Relaxed crystal structures

NaBO2 (I-42d), relaxed in r2SCANh:
{"group": "I-42d", "cell": {"a": 4.591, "c": 6.356}, "sites": [["B", "4a", 0, 0, 0], ["Na", "4b", 0, 0, 0.5], ["O", "8d", 0.1119, 0.25, 0.125]]}

Na5LiB6O12 (C2), relaxed in r2SCAN:
{"group": "I2", "cell": {"a": 4.545, "b": 6.388, "c": 13.633, "beta": 90.15}, "sites": [["B", "2a", 0, 0, 0], ["B", "4c", 0.0097, -0.0066, 0.3349], ["B", "2b", 0.5, 0.2505, 0], ["B", "4c", 0.5139, 0.243, 0.335], ["Li", "2a", 0, 0.4814, 0], ["Na", "4c", 0.0024, 0.4995, 0.3295], ["Na", "2b", 0.5, 0.7328, 0], ["Na", "4c", 0.5023, 0.7498, 0.3364], ["O", "4c", 0.2517, 0.1258, 0.0389], ["O", "4c", 0.2827, 0.1, 0.3749], ["O", "4c", 0.2209, 0.1328, 0.7035], ["O", "4c", 0.8834, 0.8779, 0.0837], ["O", "4c", 0.8772, 0.881, 0.4194], ["O", "4c", 0.8884, 0.8578, 0.7486]]}

Na2BeB2O5 (P21), relaxed in r2SCAN:
{"group": "P2_1", "cell": {"a": 9.986, "b": 4.551, "c": 4.581, "beta": 114.85}, "sites": [["Be", "2a", -0.0611, 0, 0.4137], ["B", "2a", 0.2342, 0.0062, 0.7899], ["B", "2a", 0.4075, -0.0154, 0.4442], ["Na", "2a", 0.2266, 0.4769, 0.2626], ["Na", "2a", 0.4196, 0.4903, 0.9386], ["O", "2a", 0.0867, 0.8371, 0.5953], ["O", "2a", 0.1969, 0.3151, 0.7353], ["O", "2a", 0.2833, 0.9253, 0.1291], ["O", "2a", 0.4576, 0.2992, 0.4817], ["O", "2a", 0.3505, 0.9173, 0.6904]]}

Na5LiB6O12 (C2), relaxed in r2SCAN:
{"group": "C2", "cell": {"a": 6.443, "b": 6.376, "c": 10.168, "beta": 108.48}, "sites": [["B", "2a", 0, 0, 0], ["B", "4c", 0.6602, -0.006, 0.3287], ["B", "4c", 0.8307, 0.2448, 0.1629], ["B", "2b", 0, 0.7487, 0.5], ["Li", "2a", 0, 0.4806, 0], ["Na", "4c", 0.6665, 0.5013, 0.3352], ["Na", "4c", 0.8347, 0.7461, 0.1647], ["Na", "2b", 0, 0.2423, 0.5], ["O", "4c", 0.9955, 0.1242, 0.1213], ["O", "4c", 0.6553, 0.1256, 0.4493], ["O", "4c", 0.3334, 0.1099, 0.7997], ["O", "4c", 0.2111, 0.8791, 0.044], ["O", "4c", 0.8674, 0.8727, 0.3781], ["O", "4c", 0.5434, 0.8665, 0.7118]]}

Na3SiB3O8 (P-4), relaxed in r2SCAN:
{"group": "P-4", "cell": {"a": 4.625, "c": 6.678}, "sites": [["Si", "1a", 0, 0, 0], ["B", "1d", 0.5, 0.5, 0.5], ["B", "2g", 0, 0.5, 0.2665], ["Na", "1b", 0, 0, 0.5], ["Na", "2g", 0, 0.5, 0.7446], ["O", "4h", 0.1138, 0.2616, 0.1395], ["O", "4h", 0.614, 0.755, 0.6146]]}

Na5LiB6O12 (C2), relaxed in r2SCAN:
{"group": "C2", "cell": {"a": 7.926, "b": 11.928, "c": 6.262, "beta": 121.94}, "sites": [["Li", "2a", 0, 0.3938, 0], ["Na", "4c", 0.6659, 0.779, 0.4526], ["Na", "2b", 0, 0.5606, 0.5], ["Na", "4c", 0.3469, 0.2155, 0.0648], ["B", "2a", 0, 0.1193, 0], ["B", "4c", 0.1853, 0.939, 0.1104], ["B", "2b", 0, 0.8811, 0.5], ["B", "4c", 0.8137, 0.0612, 0.3765], ["O", "2a", 0, 0.2293, 0], ["O", "4c", 0.3537, 0.884, 0.2112], ["O", "2b", 0, 0.7715, 0.5], ["O", "4c", 0.6498, 0.1193, 0.2745], ["O", "2a", 0, 0.8833, 0], ["O", "4c", 0.8225, 0.057, 0.8884], ["O", "2b", 0, 0.1158, 0.5], ["O", "4c", 0.1798, 0.9428, 0.6223]]}

Na5LiB6O12 (P1), relaxed in r2SCAN:
{"group": "P1", "cell": {"a": 4.529, "b": 6.444, "c": 7.834, "alpha": 65.69, "beta": 73.67, "gamma": 89.93}, "sites": [["B", "1a", 0, 0, 0], ["B", "1a", 0.3297, 0.3345, 0.3283], ["B", "1a", 0.6527, 0.6641, 0.6636], ["B", "1a", 0.831, 0.5845, 0.3273], ["B", "1a", 0.1588, 0.9136, 0.6658], ["B", "1a", 0.4925, 0.2508, -0.0012], ["Li", "1a", 0.0034, 0.4979, -0.0028], ["Na", "1a", 0.3256, 0.8327, 0.3331], ["Na", "1a", 0.6594, 0.1625, 0.6636], ["Na", "1a", 0.1586, 0.4175, 0.6661], ["Na", "1a", 0.5007, 0.7422, -0.0008], ["Na", "1a", 0.8245, 0.0887, 0.3257], ["O", "1a", 0.8376, 0.8325, 0.2034], ["O", "1a", 0.173, 0.1634, 0.5369], ["O", "1a", 0.4758, 0.4936, 0.8688], ["O", "1a", 0.3278, 0.0818, 0.9622], ["O", "1a", 0.664, 0.4285, 0.2772], ["O", "1a", 0.9774, 0.75, 0.6312], ["O", "1a", 0.8273, 0.2107, 0.9631], ["O", "1a", 0.1561, 0.5347, 0.2933], ["O", "1a", 0.4839, 0.8658, 0.6207], ["O", "1a", 0.0061, 0.8754, 0.8736], ["O", "1a", 0.3312, 0.215, 0.2033], ["O", "1a", 0.6669, 0.5445, 0.5339]]}
